Relaxed surfaces of La2Zr3N6 (C2/m)

Miller indices refer to the conventional cell with roughly a = 5.8 Å, b = 10.1 Å, c = 5.9 Å, beta = 109.1°. A slab's termination, or an adsorbate's site, needn't be the most stable one. Unless it was free, the lattice is the bulk crystal's, which may come from another functional.

A (001) slab (4 La, 12 N and 6 Zr atoms), relaxed in r2SCAN:
22
Lattice="5.7422 0 0 2.8422 4.9894 0 0 0 27.4627" pbc="T T F"
La 1.316 0.744 8.144
N 3.098 0.745 9.48
N 6.287 2.269 9.604
N 3.412 4.186 9.668
Zr 5.39 3.95 10.603
Zr 2.513 2.413 10.727
Zr 5.412 0.69 10.958
N 4.371 2.329 11.911
N 7.076 4.105 11.909
N 1.47 0.958 12.096
La 3.304 0.779 13.717
La 6.239 2.561 13.746
N 2.331 2.382 15.367
N 5.172 1.011 15.551
N 5.309 4.225 15.554
Zr 4.131 2.65 16.504
Zr 1.287 0.927 16.736
Zr 6.995 4.379 16.859
N 3.231 4.144 17.795
N 3.256 1.071 17.859
N 6.445 2.595 17.983
La 2.485 2.596 19.319

A (021) slab (6 La, 18 N and 9 Zr atoms), relaxed in r2SCAN:
33
Lattice="5.7709 0 0 -0.9538 7.7195 0 0 0 26.5908" pbc="T T F"
N 2.517 1.024 8.099
Zr 1.708 2.86 8.544
La 0.025 7.18 8.523
N 0.873 4.905 8.809
N -0.022 2.129 9.185
Zr 4.947 4.081 9.775
La 3.896 0.791 9.951
N 3.937 6.103 10.014
N 2.975 3.216 10.2
Zr 2.035 5.245 10.708
N 1.006 7.105 11.117
N -0.075 4.324 11.667
Zr 4.883 6.382 11.994
N 4.715 0.47 12.608
La 3.811 2.852 12.717
N 2.779 5.267 12.724
Zr 1.92 7.315 13.295
N 2.014 1.644 13.866
La 0.982 4.058 13.874
N 0.078 6.44 13.983
Zr 5.68 0.528 14.597
N 4.868 2.587 14.924
N 2.833 7.525 15.473
Zr 2.758 1.666 15.883
N 1.818 3.694 16.391
N 0.856 0.808 16.577
La 0.897 6.12 16.64
Zr -0.154 2.83 16.816
N 4.815 4.781 17.406
N 3.92 2.006 17.782
Zr 3.085 4.05 18.047
La 3.814 7.45 18.068
N 2.276 5.887 18.492
